Relaxed structures: Ti2MoGe6

Films of Ti2MoGe6 with (001) faces were cut to different thicknesses. Each has the bulk's composition, and bare surfaces. Indices refer to the conventional cell of the ordered crystal (C222). On the hexagonal axes of the simpler crystal in which Ti and Mo aren't told apart, (001) is of the type {0001}. The in-plane lattice was held at the bulk's, and all atoms relaxed.

The (001) surface of Ti2MoGe6 (C222), 6.7 Å film, relaxed in r2SCAN (our DFT code):
9
Lattice="4.8893 0 0 -2.4446 4.243 0 0 0 17.4644" pbc="T T F"
Ge 3.792 0.748 6.405
Ge -1.348 3.495 6.405
Ti 1.222 2.121 6.58
Mo 0 0 8.732
Ge 2.445 1.382 8.732
Ge 0 2.861 8.732
Ti -1.222 2.121 10.885
Ge 1.097 0.748 11.06
Ge 1.348 3.495 11.06

The (001) surface of Ti2MoGe6 (C222), 6.7 Å film, relaxed in PBEsol (our DFT code):
9
Lattice="4.8579 0 0 -2.429 4.2116 0 0 0 17.4644" pbc="T T F"
Ge 3.73 0.717 6.426
Ge -1.301 3.494 6.426
Ti 1.214 2.106 6.568
Mo 0 0 8.732
Ge 2.429 1.386 8.732
Ge 0 2.825 8.732
Ti -1.214 2.106 10.896
Ge 1.128 0.717 11.039
Ge 1.301 3.494 11.039

The (001) surface of Ti2MoGe6 (C222), 6.7 Å film, relaxed in LDA (CP2K):
9
Lattice="4.8272 0 0 -2.4136 4.1821 0 0 0 17.4644" pbc="T T F"
Ge 3.719 0.716 6.436
Ge -1.305 3.466 6.436
Ti 1.207 2.091 6.591
Mo 0 0 8.732
Ge 2.414 1.377 8.732
Ge 0 2.805 8.732
Ti -1.207 2.091 10.874
Ge 1.108 0.716 11.028
Ge 1.305 3.466 11.028

The (001) surface of Ti2MoGe6 (C222), 13.4 Å film, relaxed in r2SCAN (our DFT code):
18
Lattice="4.8893 0 0 -2.4446 4.243 0 0 0 24.1505" pbc="T T F"
Ge 3.793 0.693 6.387
Ge -1.348 3.55 6.387
Ti 1.222 2.121 6.532
Ge 2.468 1.402 8.663
Ge -0.023 2.841 8.663
Mo 0 0 8.788
Ti -1.222 2.121 10.934
Ge 1.263 0.71 10.951
Ge 1.181 3.533 10.951
Ge 3.626 0.71 13.2
Ti 1.222 2.121 13.216
Ge -1.181 3.533 13.2
Mo 0 0 15.363
Ge 2.422 1.402 15.487
Ge 0.023 2.841 15.487
Ti -1.222 2.121 17.619
Ge 1.096 0.693 17.763
Ge 1.348 3.55 17.763

The (001) surface of Ti2MoGe6 (C222), 13.4 Å film, relaxed in PBEsol (our DFT code):
18
Lattice="4.8579 0 0 -2.429 4.2116 0 0 0 24.1505" pbc="T T F"
Ge 3.74 0.683 6.415
Ge -1.311 3.529 6.415
Ti 1.214 2.106 6.539
Ge 2.448 1.398 8.679
Ge -0.019 2.814 8.679
Mo 0 0 8.791
Ti -1.214 2.106 10.941
Ge 1.249 0.707 10.957
Ge 1.18 3.504 10.957
Ge 3.609 0.707 13.194
Ti 1.214 2.106 13.209
Ge -1.18 3.504 13.194
Mo 0 0 15.359
Ge 2.41 1.398 15.472
Ge 0.019 2.814 15.472
Ti -1.214 2.106 17.611
Ge 1.118 0.683 17.735
Ge 1.311 3.529 17.735

The (001) surface of Ti2MoGe6 (C222), 13.4 Å film, relaxed in LDA (CP2K):
18
Lattice="4.8272 0 0 -2.4136 4.1821 0 0 0 24.1505" pbc="T T F"
Ge 3.728 0.678 6.458
Ge -1.315 3.504 6.458
Ti 1.207 2.091 6.59
Ge 2.432 1.389 8.707
Ge -0.018 2.793 8.707
Mo 0 0 8.828
Ti -1.207 2.091 10.949
Ge 1.244 0.704 10.97
Ge 1.17 3.478 10.97
Ge 3.583 0.704 13.18
Ti 1.207 2.091 13.202
Ge -1.17 3.478 13.18
Mo 0 0 15.322
Ge 2.395 1.389 15.443
Ge 0.018 2.793 15.443
Ti -1.207 2.091 17.561
Ge 1.099 0.678 17.693
Ge 1.315 3.504 17.693

The (001) surface of Ti2MoGe6 (C222), 20.1 Å film, relaxed in r2SCAN (our DFT code):
27
Lattice="4.8893 0 0 -2.4446 4.243 0 0 0 30.8365" pbc="T T F"
Ge 3.796 0.692 6.375
Ge -1.351 3.551 6.375
Ti 1.222 2.121 6.528
Ge 2.472 1.402 8.654
Ge -0.027 2.841 8.654
Mo 0 0 8.776
Ge 1.268 0.714 10.93
Ti -1.222 2.121 10.934
Ge 1.177 3.529 10.93
Ge 3.636 0.69 13.184
Ti 1.222 2.121 13.186
Ge -1.191 3.553 13.184
Mo 0 0 15.418
Ge 2.445 1.429 15.418
Ge 0 2.814 15.418
Ge 1.253 0.69 17.653
Ti -1.222 2.121 17.651
Ge 1.191 3.553 17.653
Ge 3.621 0.714 19.907
Ti 1.222 2.121 19.903
Ge -1.177 3.529 19.907
Mo 0 0 22.061
Ge 2.417 1.402 22.183
Ge 0.027 2.841 22.183
Ti -1.222 2.121 24.309
Ge 1.094 0.692 24.461
Ge 1.351 3.551 24.461

The (001) surface of Ti2MoGe6 (C222), 20.1 Å film, relaxed in PBEsol (our DFT code):
27
Lattice="4.8579 0 0 -2.429 4.2116 0 0 0 30.8365" pbc="T T F"
Ge 3.742 0.682 6.415
Ge -1.313 3.53 6.415
Ti 1.214 2.106 6.543
Ge 2.451 1.399 8.679
Ge -0.022 2.813 8.679
Mo 0 0 8.792
Ge 1.253 0.711 10.948
Ti -1.214 2.106 10.949
Ge 1.176 3.501 10.948
Ge 3.618 0.69 13.189
Ti 1.214 2.106 13.192
Ge -1.189 3.521 13.189
Mo 0 0 15.418
Ge 2.429 1.419 15.418
Ge 0 2.793 15.418
Ge 1.24 0.69 17.648
Ti -1.214 2.106 17.644
Ge 1.189 3.521 17.648
Ge 3.605 0.711 19.889
Ti 1.214 2.106 19.888
Ge -1.176 3.501 19.889
Mo 0 0 22.044
Ge 2.407 1.399 22.158
Ge 0.022 2.813 22.158
Ti -1.214 2.106 24.293
Ge 1.116 0.682 24.421
Ge 1.313 3.53 24.421

The (001) surface of Ti2MoGe6 (C222), 20.1 Å film, relaxed in LDA (CP2K):
27
Lattice="4.8272 0 0 -2.4136 4.1821 0 0 0 30.8365" pbc="T T F"
Ge 3.731 0.677 6.49
Ge -1.317 3.505 6.49
Ti 1.207 2.091 6.627
Ge 2.435 1.39 8.74
Ge -0.021 2.792 8.74
Mo 0 0 8.862
Ge 1.249 0.708 10.994
Ti -1.207 2.091 10.989
Ge 1.165 3.474 10.994
Ge 3.592 0.686 13.207
Ti 1.207 2.091 13.216
Ge -1.179 3.496 13.207
Mo 0 0 15.418
Ge 2.414 1.411 15.418
Ge 0 2.772 15.418
Ge 1.235 0.686 17.629
Ti -1.207 2.091 17.621
Ge 1.179 3.496 17.629
Ge 3.579 0.708 19.843
Ti 1.207 2.091 19.847
Ge -1.165 3.474 19.843
Mo 0 0 21.975
Ge 2.392 1.39 22.096
Ge 0.021 2.792 22.096
Ti -1.207 2.091 24.21
Ge 1.096 0.677 24.346
Ge 1.317 3.505 24.346
